Relaxed point defects in Al2BeO4 (Pnma)

Each is one defect in a periodic cell, named by the atoms that it adds and removes. Nearby atoms may have rearranged, and its site needn't be the most stable one. Unless it was free, the lattice is the bulk crystal's, which may come from another functional.

One interstitial H atom (Al32Be16HO64, charge +1), loosely relaxed in r2SCAN:
113
Lattice="0 -5.4731 -8.8446 0 5.4731 -8.8446 9.4031 -5.4731 0" pbc="T T T"
Al 2.067 -1.572 -15.57
Al 4.7 -2.739 -15.487
Al 7.249 -4.106 -15.447
O 5.532 -4.093 -14.532
O 7.871 -5.554 -14.399
O 3.127 -2.624 -14.352
O 7.847 -2.648 -14.398
O 0.642 -1.382 -14.414
O 5.288 -1.346 -14.325
O 3.174 0.08 -14.349
O 0.85 1.387 -14.192
Be 3.829 -1.411 -13.554
Al 2.538 -4.117 -13.267
Al 9.368 -2.728 -13.259
Al 0 0.002 -13.266
Al 6.831 -1.357 -13.231
Be 5.561 -4.099 -12.969
O 8.558 -6.837 -12.326
O 6.227 -5.38 -12.186
O 4.059 -4.092 -12.199
O 6.219 -2.809 -12.193
O 8.76 -4.103 -12.122
O 1.527 -2.822 -12.125
O 1.535 0.104 -12.131
O 3.836 -1.35 -12.012
Be 0.862 -4.108 -11.332
Be 0.832 1.363 -11.338
Al 4.695 -2.726 -11.055
Al 2.129 -1.363 -11.074
Al 4.692 -5.463 -11.048
Al 7.249 -4.109 -11.034
Al 4.696 0.011 -11.048
Be 8.525 -6.847 -10.765
Be 8.518 -1.363 -10.752
O 5.54 -4.095 -10.113
O 5.544 1.375 -10.105
O 7.863 -8.131 -9.974
O 7.859 -5.565 -9.983
O 7.854 -2.654 -9.979
O 0.622 -1.378 -9.991
O 7.857 -0.084 -9.967
O 0.622 4.104 -9.962
O 5.319 -6.831 -9.894
O 3.156 -5.55 -9.902
O 3.162 -2.644 -9.922
O 5.32 -1.36 -9.911
O 3.158 -0.084 -9.923
O 3.156 2.827 -9.907
O 0.852 -4.123 -9.759
O 0.827 1.351 -9.79
Be 3.822 -6.835 -9.127
Be 3.824 -1.364 -9.133
Al 2.57 -4.082 -8.869
Al 9.365 -2.762 -8.858
Al 2.55 1.347 -8.881
Al 9.397 -8.212 -8.844
Al 6.845 -6.846 -8.832
Al 9.39 -5.49 -8.849
Al 6.828 -1.359 -8.819
Al 9.385 -0.007 -8.832
Be 5.581 -4.085 -8.556
Be 5.564 1.372 -8.547
O 8.547 -6.851 -7.9
O 8.558 -1.378 -7.893
O 6.223 -8.284 -7.763
O 6.246 -5.385 -7.779
O 4.075 -4.104 -7.765
O 6.234 -2.812 -7.763
O 6.229 0.091 -7.76
O 4.056 1.373 -7.775
O 8.771 -9.586 -7.69
O 8.755 -4.123 -7.699
O 1.532 -2.831 -7.7
O 1.519 0.054 -7.713
O 1.507 2.578 -7.744
O 1.571 -5.4 -7.611
O 3.845 -1.369 -7.568
O 3.819 -6.83 -7.546
Be 0.823 -4.071 -6.91
Be 0.835 1.305 -6.929
Al 4.78 -5.471 -6.668
Al 7.267 -4.091 -6.6
Al 4.703 -2.725 -6.62
Al 2.131 -1.369 -6.644
Al 4.688 0.004 -6.63
Be 8.518 -6.839 -6.337
H 2.547 -5.149 -6.255
Be 8.518 -1.369 -6.333
O 5.556 -4.099 -5.687
O 7.851 -5.557 -5.55
O 0.614 -1.369 -5.557
O 3.156 -2.626 -5.475
O 7.866 -2.649 -5.55
O 5.325 -1.356 -5.48
O 3.157 -0.067 -5.492
O 0.835 1.363 -5.364
Be 3.83 -1.339 -4.704
Al 9.39 -5.475 -4.41
Al 9.391 -2.742 -4.41
Al 6.836 -1.359 -4.39
Al 2.536 -3.971 -4.327
Be 5.575 -4.088 -4.121
O 8.539 -6.837 -3.468
O 6.224 -5.379 -3.341
O 4.068 -4.084 -3.337
O 8.767 -4.106 -3.265
O 1.51 -2.8 -3.257
O 6.233 -2.809 -3.337
O 1.525 0.085 -3.274
O 3.842 -1.358 -3.139
Al 7.255 -4.103 -2.18
Al 4.705 -2.721 -2.193
Al 2.131 -1.351 -2.205

One interstitial H atom (Al32Be16HO64, charge -1), loosely relaxed in r2SCAN:
113
Lattice="0 -5.4731 -8.8446 0 5.4731 -8.8446 9.4031 -5.4731 0" pbc="T T T"
Al 9.4 -5.475 -17.679
Al 7.264 -4.101 -15.459
Al 2.141 -1.37 -15.509
Al 4.719 -2.711 -15.442
O 5.562 -4.111 -14.535
O 0.583 -1.367 -14.467
O 7.86 -5.554 -14.396
O 3.183 -2.706 -14.378
O 7.883 -2.657 -14.419
O 5.434 -1.369 -14.421
O 3.182 -0.03 -14.378
O 0.848 1.38 -14.217
Be 3.37 -1.367 -13.412
Al 2.556 -4.124 -13.278
Al 6.815 -1.368 -13.261
Al 0.019 0.016 -13.265
Be 5.575 -4.103 -12.974
H 2.113 -1.367 -13.01
O 8.591 -6.841 -12.332
O 6.241 -5.399 -12.192
O 4.08 -4.114 -12.199
O 6.254 -2.836 -12.189
O 8.751 -4.075 -12.132
O 1.502 -2.987 -12.06
O 1.502 0.252 -12.059
O 3.985 -1.369 -11.96
Be 0.836 -4.195 -11.333
Al 2.136 -1.368 -11.261
Be 0.836 1.46 -11.332
Al 4.708 -5.474 -11.059
Al 7.263 -4.1 -11.042
Al 4.725 -2.738 -11.042
Al 4.725 0 -11.041
Be 8.556 -6.841 -10.77
Be 8.526 -1.368 -10.767
O 5.562 -4.114 -10.111
O 5.562 1.377 -10.112
O 7.882 -8.126 -9.995
O 7.883 -5.556 -9.995
O 7.869 -2.652 -9.978
O 0.652 -1.368 -10.025
O 7.869 -0.083 -9.978
O 0.624 4.106 -9.981
O 5.336 -6.841 -9.912
O 3.17 -5.561 -9.928
O 3.188 -2.668 -9.925
O 5.349 -1.368 -9.883
O 3.188 -0.07 -9.925
O 3.17 2.825 -9.928
O 0.842 -4.13 -9.776
O 0.841 1.394 -9.775
Be 3.808 -1.369 -9.155
Be 3.836 -6.841 -9.134
Al 2.574 -4.103 -8.876
Al 0.019 -2.736 -8.868
Al 0.019 -0.002 -8.867
Al 2.574 1.366 -8.877
Al 6.852 -6.841 -8.826
Al 9.399 -2.732 -8.834
Al 6.842 -1.368 -8.815
Be 5.575 -4.112 -8.545
Be 5.575 1.376 -8.546
O 8.572 -6.842 -7.921
O 8.542 -1.367 -7.902
O 6.253 -8.3 -7.783
O 6.254 -5.383 -7.782
O 4.084 -4.111 -7.782
O 6.242 -2.822 -7.765
O 6.242 0.085 -7.766
O 4.084 1.373 -7.783
O 8.778 -9.576 -7.701
O 1.535 -5.392 -7.713
O 8.778 -4.106 -7.702
O 1.543 -2.821 -7.72
O 1.543 0.085 -7.72
O 1.534 2.655 -7.714
O 3.853 -6.841 -7.579
O 3.853 -1.369 -7.579
Be 0.876 -4.105 -6.934
Be 0.876 1.368 -6.934
Al 2.145 -1.368 -6.662
Al 4.72 -5.499 -6.597
Al 7.265 -4.109 -6.615
Al 4.701 -2.746 -6.639
Al 4.701 0.008 -6.64
Be 8.531 -6.842 -6.355
Be 8.516 -1.368 -6.338
O 5.563 -4.099 -5.691
O 7.883 -5.553 -5.575
O 7.86 -2.655 -5.552
O 0.629 -1.368 -5.585
O 3.166 -2.645 -5.5
O 5.331 -1.369 -5.496
O 3.166 -0.091 -5.5
O 0.847 1.357 -5.372
Be 3.836 -1.368 -4.719
Al 9.391 -8.198 -4.436
Al 9.391 -5.484 -4.436
Al 2.557 -4.085 -4.433
Al 6.848 -1.368 -4.408
Al 0.018 2.722 -4.42
Be 5.576 -4.107 -4.13
O 8.537 -6.841 -3.489
O 4.081 -4.095 -3.354
O 6.255 -5.373 -3.344
O 8.751 -4.133 -3.288
O 1.514 -2.761 -3.297
O 6.241 -2.81 -3.347
O 1.514 0.025 -3.297
O 3.862 -1.368 -3.156
Al 7.263 -4.109 -2.198
Al 4.708 -2.735 -2.214
Al 2.14 -1.368 -2.232
